Relaxed surfaces of NaBiSe2 (P41212)

Miller indices refer to the conventional cell with roughly a = 5.9 Å, c = 11.9 Å. A slab's termination, or an adsorbate's site, needn't be the most stable one. Unless it was free, the lattice is the bulk crystal's, which may come from another functional.

A (101) slab (8 Bi, 8 Na and 16 Se atoms), relaxed in r2SCAN+rVV10:
32
Lattice="5.9294 0 0 0 13.4073 0 0 0 24.2186" pbc="T T F"
Se 4.463 6.114 7.505
Se 1.467 12.815 7.507
Na 1.496 6.201 7.603
Na 4.433 12.902 7.606
Se 4.512 2.196 8.667
Se 1.42 8.901 8.67
Bi 1.443 1.981 8.892
Bi 4.485 8.685 8.892
Bi 4.435 4.83 9.878
Bi 1.496 11.535 9.881
Se 1.52 4.739 10.1
Se 4.407 11.442 10.101
Se 1.499 0.805 11.281
Se 4.431 7.507 11.281
Na 4.461 0.816 11.407
Na 1.468 7.518 11.407
Na 1.496 3.487 12.811
Na 4.433 10.192 12.811
Se 4.463 3.498 12.938
Se 1.466 10.203 12.938
Se 1.443 6.268 14.117
Se 4.484 12.971 14.119
Bi 4.461 6.176 14.337
Bi 1.47 12.881 14.341
Bi 4.408 2.322 15.327
Bi 1.52 9.026 15.326
Se 4.384 8.81 15.549
Se 1.547 2.107 15.552
Na 1.468 4.808 16.613
Na 4.461 11.51 16.616
Se 4.431 4.895 16.711
Se 1.498 11.597 16.714

A (100) slab (8 Bi, 8 Na and 16 Se atoms), relaxed in r2SCAN+rVV10 with the first 16 atoms held:
32
Lattice="5.9294 0 0 0 12.0249 0 0 0 23.9339" pbc="T T F"
Se 1.395 0.074 10.438
Bi 1.592 3.006 10.375
Na 1.521 9.019 10.446
Se 4.494 9.092 10.397
Se 4.359 2.932 10.531
Na 4.486 6.012 10.523
Bi 4.557 0 10.595
Se 1.529 5.939 10.572
Bi 1.372 6.012 13.339
Na 1.444 0 13.411
Se 1.57 8.945 13.403
Se 4.4 11.951 13.362
Na 4.409 3.006 13.488
Se 1.436 3.08 13.537
Se 4.535 6.086 13.496
Bi 4.337 9.019 13.559
Se 1.558 8.977 7.476
Na 1.441 0.023 7.555
Na 4.462 3.048 7.613
Se 4.582 6.075 7.568
Se 1.496 3.09 7.658
Bi 4.391 9.163 7.707
Se 4.402 11.997 7.73
Bi 1.374 6.064 7.79
Bi 4.555 0.052 16.143
Bi 1.539 3.15 16.227
Se 1.527 5.985 16.203
Na 1.468 9.06 16.321
Se 4.433 9.102 16.276
Se 1.347 0.063 16.366
Na 4.489 6.036 16.379
Se 4.372 2.965 16.458

A (001) slab (4 Bi, 4 Na and 8 Se atoms), relaxed in r2SCAN+rVV10:
16
Lattice="5.9294 0 0 0 5.9294 0 0 0 23.9862" pbc="T T F"
Se 1.478 1.61 7.362
Na 4.444 1.528 7.468
Bi 1.528 4.247 7.632
Se 4.4 4.504 7.563
Na 1.468 1.443 10.299
Se 1.465 4.407 10.421
Bi 4.453 4.545 10.444
Se 4.433 1.432 10.559
Se 4.461 4.397 13.427
Bi 4.442 1.58 13.542
Se 1.5 1.442 13.565
Na 1.496 4.408 13.687
Bi 1.437 1.283 16.354
Se 4.494 1.539 16.423
Na 4.45 4.492 16.518
Se 1.487 4.575 16.624

A (201) slab (16 Bi, 16 Na and 32 Se atoms), relaxed in r2SCAN+rVV10 with the first 28 atoms held:
64
Lattice="5.9294 0 0 0 24.7699 0 0 0 27.6986" pbc="T T F"
Se 4.494 7.785 11.623
Se 1.57 20.016 11.627
Na 1.521 7.701 11.653
Bi 4.337 20.051 11.797
Se 4.4 22.945 12.307
Se 1.395 10.694 12.382
Na 1.444 23.005 12.373
Bi 4.557 10.584 12.517
Bi 1.592 13.556 13.023
Na 4.409 1.135 13.167
Se 1.436 1.195 13.232
Se 4.359 13.447 13.157
Bi 1.372 4.09 13.743
Se 4.535 4.124 13.912
Se 1.529 16.356 13.917
Na 4.486 16.439 13.887
Se 1.57 6.922 14.506
Na 1.521 19.376 14.532
Se 4.494 19.46 14.501
Bi 4.337 6.956 14.676
Se 4.4 9.85 15.186
Na 1.444 9.91 15.251
Se 1.395 22.369 15.261
Bi 4.557 22.26 15.395
Bi 1.592 0.461 15.901
Se 4.359 0.352 16.036
Na 4.409 12.811 16.046
Se 1.436 12.87 16.111
Se 1.448 2.584 7.34
Na 4.41 2.802 7.383
Se 4.535 5.597 8.002
Bi 1.369 5.546 8.135
Se 1.449 8.4 8.74
Bi 4.476 8.521 9.028
Se 1.331 23.746 9.428
Na 1.47 11.351 9.576
Se 4.431 11.249 9.722
Bi 4.548 23.761 9.759
Bi 1.464 1.82 9.887
Se 4.386 1.692 10.185
Na 4.457 14.24 10.351
Se 1.492 14.284 10.396
Se 1.523 4.742 10.707
Na 4.476 4.878 10.935
Se 4.537 17.22 11.02
Bi 1.428 17.097 11.3
Se 1.531 3.366 16.42
Na 4.493 3.348 16.677
Se 4.49 15.76 16.777
Bi 1.367 15.737 17.014
Na 1.479 6.256 17.341
Se 4.444 6.356 17.325
Se 1.465 18.605 17.49
Bi 4.421 18.651 17.804
Bi 4.551 9.288 17.91
Na 1.497 21.458 18.015
Se 4.462 21.563 18.023
Se 1.371 9.21 18.121
Bi 1.417 12.153 18.7
Se 4.481 12.004 18.918
Se 1.434 14.923 19.619
Na 4.4 15.179 19.631
Na 1.451 17.825 20.32
Se 4.415 18.091 20.375

A (210) slab (16 Bi, 16 Na and 32 Se atoms), relaxed in r2SCAN+rVV10:
64
Lattice="12.0249 0 0 0 13.2586 0 0 0 24.2997" pbc="T T F"
Se 2.984 3.213 7.486
Se 9.042 3.315 7.55
Se 6.035 9.847 7.488
Se 12.003 9.943 7.55
Na 6.026 3.236 7.594
Na 2.991 9.866 7.596
Bi 0.031 3.198 7.67
Bi 8.985 9.829 7.669
Se 0.051 0.772 8.745
Se 8.967 7.402 8.742
Se 5.988 0.691 8.92
Na 9.05 0.724 8.877
Bi 3.043 0.906 8.86
Se 3.032 7.32 8.919
Na 11.993 7.354 8.875
Bi 5.974 7.538 8.86
Se 11.99 4.613 9.937
Se 9.055 11.243 9.938
Bi 8.985 4.421 9.982
Bi 0.035 11.05 9.981
Na 3.013 4.625 10.109
Na 6.006 11.254 10.113
Se 6.074 4.536 10.172
Se 2.947 11.166 10.174
Bi 6.029 2.01 11.275
Bi 2.99 8.638 11.276
Se 3.057 1.915 11.352
Se 5.961 8.543 11.354
Na 0.01 2.008 11.484
Se 8.975 2.086 11.453
Na 9.006 8.635 11.482
Se 0.045 8.713 11.452
Se 2.962 5.87 12.847
Na 6.022 5.947 12.816
Se 6.058 12.501 12.848
Na 2.994 12.578 12.818
Se 9.07 6.04 12.948
Se 11.974 12.671 12.946
Bi 0.016 5.945 13.025
Bi 9.002 12.575 13.023
Se 0.061 3.419 14.128
Se 8.96 10.048 14.126
Na 9.025 3.33 14.191
Na 12.019 9.959 14.187
Bi 2.973 3.534 14.318
Bi 6.047 10.164 14.318
Se 5.978 3.342 14.363
Se 3.043 9.971 14.362
Bi 11.986 0.417 15.44
Na 5.981 0.601 15.424
Se 9.045 0.635 15.381
Bi 9.056 7.049 15.44
Na 3.037 7.231 15.422
Se 12.001 7.264 15.38
Se 2.954 0.553 15.558
Se 6.063 7.183 15.555
Bi 6.044 4.757 16.63
Bi 2.973 11.384 16.631
Na 0.013 4.72 16.706
Se 5.991 11.27 16.75
Na 9.004 11.348 16.703
Se 3.03 4.64 16.75
Se 8.997 4.742 16.814
Se 0.022 11.366 16.811
